Relaxed crystal structures

Ca2CdTeO6 (P21/c), relaxed in r2SCANh:
{"group": "P2_1/c", "cell": {"a": 5.527, "b": 5.78, "c": 9.623, "beta": 124.4}, "sites": [["Ca", "4e", 0.2282, 0.0576, 0.7453], ["Cd", "2a", 0, 0, 0], ["Te", "2d", 0.5, 0, 0.5], ["O", "4e", 0.1668, 0.1771, 0.4506], ["O", "4e", 0.2612, 0.7254, 0.4301], ["O", "4e", 0.388, 0.0539, 0.2738]]}

Ba2CaWO6 (I4/m), relaxed in r2SCANh:
{"group": "I4/m", "cell": {"a": 5.917, "c": 8.423}, "sites": [["Ba", "4d", 0, 0.5, 0.25], ["Ca", "2b", 0, 0, 0.5], ["W", "2a", 0, 0, 0], ["O", "4e", 0, 0, 0.228], ["O", "8h", 0.255, 0.2003, 0]]}

Ba2CaPoO6 (C2/m), relaxed in r2SCANh:
{"group": "I2/m", "cell": {"a": 6.086, "b": 6.039, "c": 8.538, "beta": 89.82}, "sites": [["Ba", "4i", 0.5024, 0, 0.2506], ["Ca", "2c", 0, 0, 0.5], ["Po", "2a", 0, 0, 0], ["O", "4i", 0.0513, 0, 0.2346], ["O", "8j", 0.2336, 0.2367, -0.0271]]}

CaLa2ZrO6 (P21/c), relaxed in r2SCANh:
{"group": "P2_1/n", "cell": {"a": 5.786, "b": 6.01, "c": 8.355, "beta": 89.78}, "sites": [["La", "4e", 0.9845, 0.0513, 0.2468], ["Ca", "2c", 0, 0.5, 0], ["Zr", "2b", 0.5, 0, 0], ["O", "4e", 0.1222, 0.4445, 0.2648], ["O", "4e", 0.6807, 0.2889, 0.0711], ["O", "4e", 0.207, 0.1834, 0.9414]]}

BaCaTh2O6 (Pmc21), relaxed in r2SCANh:
{"group": "Pmc2_1", "cell": {"a": 8.855, "b": 6.125, "c": 6.255}, "sites": [["Ba", "2a", 0, 0.735, 0.035], ["Ca", "2b", 0.5, 0.7436, 0.9594], ["Th", "4c", 0.7395, 0.7516, 0.4938], ["O", "2a", 0, 0.8374, 0.47], ["O", "2b", 0.5, 0.6192, 0.5712], ["O", "4c", 0.7934, 0.443, 0.2995], ["O", "4c", 0.6784, 0.07, 0.6748]]}

Ba3PoO6 (P21/c), relaxed in r2SCANh:
{"group": "P2_1/n", "cell": {"a": 6.275, "b": 6.398, "c": 8.936, "beta": 90.57}, "sites": [["Ba", "4e", 0.9888, 0.0378, 0.2492], ["Ba", "2c", 0, 0.5, 0], ["Po", "2b", 0.5, 0, 0], ["O", "4e", 0.093, 0.4606, 0.2831], ["O", "4e", 0.6756, 0.2581, 0.0587], ["O", "4e", 0.2405, 0.183, 0.9571]]}

Ba2CaPoO6 (P1), relaxed in r2SCANh:
{"group": "P1", "cell": {"a": 12.2, "b": 12.213, "c": 12.135, "alpha": 59.66, "beta": 59.64, "gamma": 59.89}, "sites": [["Ba", "1a", 0.25, 0.25, 0.25], ["Ba", "1a", 0.1166, 0.1055, 0.1392], ["Ba", "1a", 0.6301, 0.1062, 0.1388], ["Ba", "1a", 0.1188, 0.1083, 0.6377], ["Ba", "1a", 0.6207, 0.6128, 0.1342], ["Ba", "1a", 0.6192, 0.1123, 0.6389], ["Ba", "1a", 0.1225, 0.6148, 0.6371], ["Ba", "1a", 0.6154, 0.6166, 0.6345], ["Ba", "1a", 0.3703, 0.368, 0.3907], ["Ba", "1a", 0.8613, 0.361, 0.3866], ["Ba", "1a", 0.3716, 0.8594, 0.3852], ["Ba", "1a", 0.3672, 0.3662, 0.8771], ["Ba", "1a", 0.8671, 0.8646, 0.3914], ["Ba", "1a", 0.8718, 0.3586, 0.8857], ["Ba", "1a", 0.3665, 0.8657, 0.8842], ["Ba", "1a", 0.8731, 0.865, 0.8836], ["Ca", "1a", 0.0887, 0.6165, 0.1855], ["Ca", "1a", 0.7417, 0.2386, 0.2611], ["Ca", "1a", 0.2452, 0.7373, 0.2585], ["Ca", "1a", 0.2419, 0.2375, 0.7639], ["Ca", "1a", 0.7466, 0.7353, 0.2593], ["Ca", "1a", 0.7398, 0.2393, 0.7659], ["Ca", "1a", 0.2443, 0.7366, 0.7651], ["Ca", "1a", 0.7435, 0.7343, 0.7657], ["Po", "1a", -0.0054, -0.0169, 0.0123], ["Po", "1a", 0.4992, 0.9834, 1.0084], ["Po", "1a", 0.9948, 0.4899, 1.0072], ["Po", "1a", 0.9924, 0.9859, 0.5132], ["Po", "1a", 0.4872, 0.4988, 1.0102], ["Po", "1a", 0.4975, 0.986, 0.5146], ["Po", "1a", 0.9885, 0.4906, 0.5169], ["Po", "1a", 0.4943, 0.4882, 0.5109], ["O", "1a", 0.8916, 0.0941, 0.1377], ["O", "1a", 0.0952, 0.8839, 0.8792], ["O", "1a", 0.1277, 0.0849, 0.9052], ["O", "1a", 0.8604, 0.8837, 0.1226], ["O", "1a", 0.1069, 0.8337, 0.1325], ["O", "1a", 0.8759, 0.1251, 0.8959], ["O", "1a", 0.4221, 0.0894, 0.1287], ["O", "1a", 0.5832, 0.872, 0.8892], ["O", "1a", 0.6377, 0.0798, 0.8809], ["O", "1a", 0.3559, 0.8922, 0.1362], ["O", "1a", 0.6245, 0.8402, 0.1178], ["O", "1a", 0.373, 0.1275, 0.8999], ["O", "1a", 0.9251, 0.586, 0.1406], ["O", "1a", 0.0774, 0.3899, 0.8746], ["O", "1a", 0.1331, 0.5853, 0.8795], ["O", "1a", 0.8548, 0.3928, 0.1298], ["O", "1a", 0.1213, 0.3343, 0.103], ["O", "1a", 0.8641, 0.6374, 0.908], ["O", "1a", 0.896, 0.1083, 0.6268], ["O", "1a", 0.0895, 0.8673, 0.3958], ["O", "1a", 0.1323, 0.0773, 0.3945], ["O", "1a", 0.8537, 0.8909, 0.6327], ["O", "1a", 0.1078, 0.8505, 0.6328], ["O", "1a", 0.8783, 0.1236, 0.3917], ["O", "1a", 0.4121, 0.6289, 0.1082], ["O", "1a", 0.57, 0.3583, 0.9193], ["O", "1a", 0.6478, 0.5663, 0.8924], ["O", "1a", 0.3116, 0.4598, 0.1267], ["O", "1a", 0.5848, 0.3514, 0.1472], ["O", "1a", 0.4031, 0.637, 0.8647], ["O", "1a", 0.3996, 0.0953, 0.6409], ["O", "1a", 0.5931, 0.8768, 0.3877], ["O", "1a", 0.6368, 0.0811, 0.4022], ["O", "1a", 0.3568, 0.8929, 0.6223], ["O", "1a", 0.6134, 0.8423, 0.6312], ["O", "1a", 0.3855, 0.1327, 0.3983], ["O", "1a", 0.9059, 0.6062, 0.6307], ["O", "1a", 0.0649, 0.3856, 0.3956], ["O", "1a", 0.1319, 0.5826, 0.3829], ["O", "1a", 0.8463, 0.3988, 0.6431], ["O", "1a", 0.1144, 0.3457, 0.6236], ["O", "1a", 0.8752, 0.6359, 0.3948], ["O", "1a", 0.3931, 0.607, 0.6263], ["O", "1a", 0.596, 0.3692, 0.3955], ["O", "1a", 0.6292, 0.5885, 0.3901], ["O", "1a", 0.3602, 0.3863, 0.6315], ["O", "1a", 0.6105, 0.3558, 0.6301], ["O", "1a", 0.3761, 0.6193, 0.3938]]}

Ba2CaPoO6 (Fm-3m), relaxed in r2SCANh:
{"group": "Fm-3m", "cell": {"a": 8.561}, "sites": [["Ba", "8c", 0.25, 0.25, 0.25], ["Ca", "4b", 0.5, 0.5, 0.5], ["Po", "4a", 0, 0, 0], ["O", "24e", 0.2361, 0, 0]]}

Ba2CaPoO6 (R-3), relaxed in r2SCANh:
{"group": "R-3", "cell": {"a": 6.072, "c": 14.739}, "sites": [["Ba", "6c", 0, 0, 0.2495], ["Ca", "3b", 0, 0, 0.5], ["Po", "3a", 0, 0, 0], ["O", "18f", 0.1979, 0.3118, 0.0791]]}
